Relaxed crystal structures

GaSe (P-6m2), relaxed in PBE:
{"group": "P-6m2", "cell": {"a": 3.815, "c": 18.261}, "sites": [["Ga", "2g", 0, 0, 0.0676], ["Ga", "2h", "1/3", "2/3", 0.4324], ["Se", "2g", 0, 0, 0.3682], ["Se", "2i", "2/3", "1/3", 0.1318]]}

AgGaSeS (I212121), relaxed in PBE:
{"group": "I2_12_12_1", "cell": {"a": 5.811, "b": 5.992, "c": 10.946}, "sites": [["Ag", "4c", 0, 0.25, 0.1083], ["Ga", "4c", 0, 0.25, 0.6222], ["Se", "4a", 0.7287, 0, 0.25], ["S", "4b", 0.25, 0.9576, 0]]}

GaSe (Pnnm), relaxed in PBE:
{"group": "Pnnm", "cell": {"a": 5.996, "b": 9.393, "c": 3.894}, "sites": [["Ga", "4g", 0.0644, 0.1266, 0], ["Se", "4g", 0.8171, 0.3399, 0]]}

Ga2SiSe (I-42d), relaxed in PBE:
{"group": "I-42d", "cell": {"a": 5.747, "c": 11.623}, "sites": [["Se", "4a", 0, 0, 0], ["Si", "4b", 0, 0, 0.5], ["Ga", "8d", 0.2776, 0.25, 0.125]]}

InGaSe2 (I4/mcm), relaxed in PBE:
{"group": "I4/mcm", "cell": {"a": 8.179, "c": 6.415}, "sites": [["In", "4a", 0, 0, 0.25], ["Ga", "4b", 0, 0.5, 0.25], ["Se", "8h", 0.1616, 0.6616, 0]]}

Ga4SiSe2 (R3m), relaxed in PBE:
{"group": "R3m", "cell": {"a": 4.109, "c": 34.856}, "sites": [["Ga", "3a", 0, 0, 0], ["Se", "3a", 0, 0, 0.3911], ["Ga", "3a", 0, 0, 0.7581], ["Si", "3a", 0, 0, 0.8275], ["Ga", "3a", 0, 0, 0.1714], ["Ga", "3a", 0, 0, 0.2449], ["Se", "3a", 0, 0, 0.6152]]}

AgGa3SiSe2 (R3m), relaxed in PBE:
{"group": "R3m", "cell": {"a": 4.043, "c": 34.526}, "sites": [["Ag", "3a", 0, 0, 0], ["Se", "3a", 0, 0, 0.3862], ["Ga", "3a", 0, 0, 0.7555], ["Si", "3a", 0, 0, 0.8255], ["Ga", "3a", 0, 0, 0.1726], ["Ga", "3a", 0, 0, 0.2462], ["Se", "3a", 0, 0, 0.6175]]}

AgGaSeS (P21/c), relaxed in PBE:
{"group": "P2_1/c", "cell": {"a": 7.44, "b": 6.453, "c": 7.824, "beta": 85.36}, "sites": [["Ga", "4e", 0.1397, 0.1608, 0.2222], ["Ag", "4e", 0.66, 0.3831, 0.9544], ["Se", "4e", 0.3251, 0.2945, 0.4476], ["S", "4e", 0.8577, 0.3037, 0.225]]}

AgGaSeS (P21/c), relaxed in PBE:
{"group": "P2_1/c", "cell": {"a": 7.257, "b": 7.014, "c": 6.994, "beta": 84.93}, "sites": [["Ga", "4e", 0.1458, 0.1761, 0.1788], ["Ag", "4e", 0.6206, 0.3755, 0.8725], ["S", "4e", 0.3297, 0.3334, 0.3818], ["Se", "4e", 0.857, 0.3582, 0.1709]]}

GaSe (Fm-3m), relaxed in PBE:
{"group": "Fm-3m", "cell": {"a": 5.539}, "sites": [["Ga", "4a", 0, 0, 0], ["Se", "4b", 0.5, 0.5, 0.5]]}

GaAsSe (P213), relaxed in PBE:
{"group": "P2_13", "cell": {"a": 6.388}, "sites": [["Ga", "4a", -0.0189, -0.0189, -0.0189], ["As", "4a", 0.3902, 0.3902, 0.3902], ["Se", "4a", 0.6088, 0.6088, 0.6088]]}

AgGaSeS (P21/c), relaxed in PBE:
{"group": "P2_1/c", "cell": {"a": 7.524, "b": 6.815, "c": 7.616, "beta": 86.08}, "sites": [["Ga", "4e", 0.1551, 0.1808, 0.2263], ["Ag", "4e", 0.6479, 0.3747, 0.9551], ["S", "4e", 0.3276, 0.264, 0.4631], ["Se", "4e", 0.8601, 0.3228, 0.2312]]}

AgGaSeS (P32), relaxed in PBE:
{"group": "P3_2", "cell": {"a": 6.457, "c": 7.655}, "sites": [["Ga", "3a", 0.4429, 0.0155, 0], ["Ag", "3a", 0.3025, -0.0206, 0.5025], ["S", "3a", 0.4086, 0.3504, 0.0748], ["Se", "3a", 0.0474, 0.661, 0.9348]]}
